Relaxed crystal structures

PdTaBO6 (P42/m), relaxed in r2SCAN:
{"group": "P4_2/m", "cell": {"a": 4.761, "c": 7.41}, "sites": [["Pd", "2c", 0, 0.5, 0], ["Ta", "2e", 0, 0, 0.25], ["B", "2f", 0.5, 0.5, 0.25], ["O", "4j", 0.1941, 0.1422, 0], ["O", "8k", 0.2658, 0.6706, 0.1715]]}

PdTaBO6 (Pna21), relaxed in r2SCAN:
{"group": "Pna2_1", "cell": {"a": 9.002, "b": 4.745, "c": 8.528}, "sites": [["Ta", "4a", 0.1386, 0.8853, 0.072], ["Pd", "4a", 0.131, 0.8934, 0.4115], ["B", "4a", 0.9403, 0.3992, 0.2453], ["O", "4a", 0.0115, 0.6801, 0.2399], ["O", "4a", 0.7704, 0.4439, 0.2398], ["O", "4a", 0.9877, 0.2325, 0.1046], ["O", "4a", 0.9855, 0.243, 0.3895], ["O", "4a", 0.7505, 0.9372, 0.069], ["O", "4a", 0.7569, 0.9199, 0.4195]]}

PdTaBO6 (P-3), relaxed in r2SCAN:
{"group": "P-3", "cell": {"a": 4.973, "c": 9.571}, "sites": [["Pd", "2d", "1/3", "2/3", -0.0021], ["Ta", "2c", 0, 0, 0.2481], ["B", "2d", "2/3", "1/3", 0.3563], ["O", "6g", 0.3335, 0.9945, 0.1149], ["O", "6g", 0.3627, 0.2621, 0.3532]]}

PdTaBO6 (P2/m), relaxed in r2SCAN:
{"group": "P2/m", "cell": {"a": 22.038, "b": 6.231, "c": 5.363, "beta": 92.18}, "sites": [["Ta", "2m", 0.0711, 0, 0.8841], ["Ta", "2n", 0.0711, 0.5, 0.6381], ["B", "2m", 0.071, 0, 0.3851], ["B", "2n", 0.071, 0.5, 0.1372], ["O", "2m", 0.0206, 0, 0.2031], ["O", "2m", 0.1223, 0, 0.2167], ["O", "4o", 0.0709, 0.1791, 0.5594], ["O", "2n", 0.0206, 0.5, 0.3034], ["O", "2n", 0.1223, 0.5, 0.3216], ["O", "4o", 0.0709, 0.3209, 0.9628], ["Ta", "2m", 0.212, 0, 0.147], ["Ta", "2n", 0.2121, 0.5, 0.4194], ["B", "2m", 0.2185, 0, 0.6645], ["B", "2n", 0.2186, 0.5, 0.9038], ["O", "2m", 0.1616, 0, 0.8163], ["O", "2m", 0.263, 0, 0.8649], ["O", "4o", 0.2197, 0.1745, 0.4784], ["O", "2n", 0.1617, 0.5, 0.7343], ["O", "2n", 0.2632, 0.5, 0.7173], ["O", "4o", 0.2197, 0.3255, 0.0903], ["O", "2m", 0.3591, 0, 0.312], ["O", "2n", 0.359, 0.5, 0.3129], ["O", "4o", 0.3615, 0.2496, 0.8151], ["Pd", "2m", 0.4036, 0, 0.9859], ["Pd", "2n", 0.4034, 0.5, 0.986], ["Pd", "4o", 0.4027, 0.2501, 0.4866], ["O", "2m", 0.446, 0, 0.6576], ["O", "2n", 0.4459, 0.5, 0.658], ["O", "4o", 0.4456, 0.2504, 0.1607]]}

PdTaBO6 (P21/c), relaxed in r2SCAN:
{"group": "P2_1/c", "cell": {"a": 15.331, "b": 4.617, "c": 5.623, "beta": 101.88}, "sites": [["Pd", "4e", 0.082, 0.0035, 0.8845], ["Ta", "4e", 0.2596, -0.0038, 0.6629], ["B", "4e", 0.459, 0.8782, 0.7555], ["O", "4e", 0.0411, 0.6501, 0.6818], ["O", "4e", 0.1304, 0.3328, 0.1057], ["O", "4e", 0.2033, 0.6843, 0.4404], ["O", "4e", 0.2892, 0.2978, 0.9106], ["O", "4e", 0.373, 0.8106, 0.7632], ["O", "4e", 0.4796, 0.1698, 0.7649]]}

PdTaBO6 (C2/c), relaxed in r2SCAN:
{"group": "C2/c", "cell": {"a": 5.263, "b": 58.79, "c": 5.448, "beta": 121.78}, "sites": [["Pd", "4e", 0, 0.0131, 0.25], ["Pd", "4e", 0, 0.9617, 0.25], ["Pd", "4e", 0, 0.0654, 0.25], ["Pd", "4e", 0, 0.9124, 0.25], ["Ta", "4e", 0, 0.619, 0.25], ["Ta", "4e", 0, 0.1572, 0.25], ["Ta", "4e", 0, 0.3058, 0.25], ["Ta", "4e", 0, 0.7686, 0.25], ["B", "4e", 0, 0.3788, 0.25], ["B", "4e", 0, 0.8434, 0.25], ["B", "4e", 0, 0.6942, 0.25], ["B", "4e", 0, 0.2315, 0.25], ["O", "8f", 0.7874, 0.0127, 0.8109], ["O", "8f", 0.7907, 0.0392, 0.3101], ["O", "8f", 0.7745, 0.0633, 0.8034], ["O", "8f", 0.7884, 0.0908, 0.3256], ["O", "8f", 0.6751, 0.1084, 0.6652], ["O", "8f", 0.3209, 0.1334, 0.479], ["O", "8f", 0.8257, 0.1433, 0.4846], ["O", "8f", 0.1786, 0.1701, 0.6652], ["O", "8f", 0.6772, 0.181, 0.1637], ["O", "8f", 0.3227, 0.2076, 0.9853], ["O", "8f", 0.8228, 0.2181, 0.9856], ["O", "8f", 0.1768, 0.2447, 0.163]]}

PdTaBO6 (P2/c), relaxed in r2SCAN:
{"group": "P2/c", "cell": {"a": 5.487, "b": 29.579, "c": 5.246, "beta": 121.26}, "sites": [["Pd", "2e", 0, 0.0261, 0.25], ["Pd", "2e", 0, 0.9229, 0.25], ["Pd", "2e", 0, 0.1303, 0.25], ["Pd", "2e", 0, 0.8224, 0.25], ["Ta", "2e", 0, 0.2416, 0.25], ["Ta", "2f", 0.5, 0.6837, 0.25], ["Ta", "2f", 0.5, 0.3896, 0.25], ["Ta", "2e", 0, 0.5368, 0.25], ["B", "2f", 0.5, 0.2441, 0.25], ["B", "2e", 0, 0.6846, 0.25], ["B", "2e", 0, 0.3897, 0.25], ["B", "2f", 0.5, 0.5368, 0.25], ["O", "4g", 0.7922, 0.0258, 0.4721], ["O", "4g", 0.7937, 0.0778, 0.9738], ["O", "4g", 0.7876, 0.1284, 0.4671], ["O", "4g", 0.7977, 0.1828, 0.9762], ["O", "4g", 0.2363, 0.2194, 0.0776], ["O", "4g", 0.4115, 0.2686, 0.4331], ["O", "4g", 0.9089, 0.2891, 0.9233], ["O", "4g", 0.7361, 0.3421, 0.5711], ["O", "4g", 0.7364, 0.3633, 0.0731], ["O", "4g", 0.9124, 0.4161, 0.4268], ["O", "4g", 0.4125, 0.4368, 0.9268], ["O", "4g", 0.2361, 0.4896, 0.5733]]}

PdTaBO6 (P-1), relaxed in r2SCAN:
{"group": "P-1", "cell": {"a": 5.487, "b": 29.567, "c": 5.245, "alpha": 90.02, "beta": 121.28, "gamma": 88.61}, "sites": [["Pd", "2i", 0.0099, 0.026, 0.2554], ["Pd", "2i", 0.0279, 0.0769, 0.7653], ["Pd", "2i", 0.0416, 0.1299, 0.2726], ["Pd", "2i", 0.051, 0.1772, 0.7779], ["Ta", "2i", 0.0461, 0.2414, 0.2739], ["Ta", "2i", 0.5326, 0.3162, 0.7673], ["Ta", "2i", 0.5197, 0.3895, 0.2605], ["Ta", "2i", 0.0065, 0.4631, 0.7535], ["B", "2i", 0.5451, 0.2438, 0.2739], ["B", "2i", 0.0329, 0.3152, 0.7669], ["B", "2i", 0.0197, 0.3896, 0.2605], ["B", "2i", 0.5066, 0.4632, 0.7535], ["O", "2i", 0.802, 0.0286, 0.4771], ["O", "2i", 0.2173, 0.0228, 0.0332], ["O", "2i", 0.8214, 0.0801, -0.0116], ["O", "2i", 0.2339, 0.075, 0.5412], ["O", "2i", 0.8295, 0.1303, 0.4902], ["O", "2i", 0.2544, 0.1259, 0.0564], ["O", "2i", 0.8466, 0.1839, 0.0021], ["O", "2i", 0.2514, 0.1811, 0.55], ["O", "2i", 0.29, 0.2179, 0.109], ["O", "2i", 0.8172, 0.2204, 0.4539], ["O", "2i", 0.4507, 0.2685, 0.4529], ["O", "2i", 0.6276, 0.2682, 0.0868], ["O", "2i", -0.0536, 0.2886, 0.9421], ["O", "2i", 0.1285, 0.2893, 0.5951], ["O", "2i", 0.7642, 0.342, 0.5865], ["O", "2i", 0.2921, 0.3419, 0.9443], ["O", "2i", 0.7611, 0.3631, 0.0864], ["O", "2i", 0.2883, 0.3633, 0.4403], ["O", "2i", 0.9273, 0.416, 0.4347], ["O", "2i", 0.1024, 0.416, 0.081], ["O", "2i", 0.4238, 0.4367, 0.9327], ["O", "2i", 0.5987, 0.4367, 0.5791], ["O", "2i", 0.2379, 0.4896, 0.5743], ["O", "2i", 0.7658, 0.4896, 0.9277]]}

PdTaBO6 (P21/c), relaxed in r2SCAN:
{"group": "P2_1/c", "cell": {"a": 14.924, "b": 4.498, "c": 5.718, "beta": 99.3}, "sites": [["Pd", "4e", 0.0849, 0.0009, 0.1905], ["Ta", "4e", 0.2665, 0.5011, 0.0726], ["B", "4e", 0.4595, 0.6772, 0.6981], ["O", "4e", 0.0268, 0.7375, 0.4081], ["O", "4e", 0.1429, 0.2165, 0.4871], ["O", "4e", 0.2023, 0.7238, 0.7676], ["O", "4e", 0.3017, 0.2383, 0.8335], ["O", "4e", 0.3762, 0.7259, 0.0922], ["O", "4e", 0.4742, 0.1257, 0.2083]]}
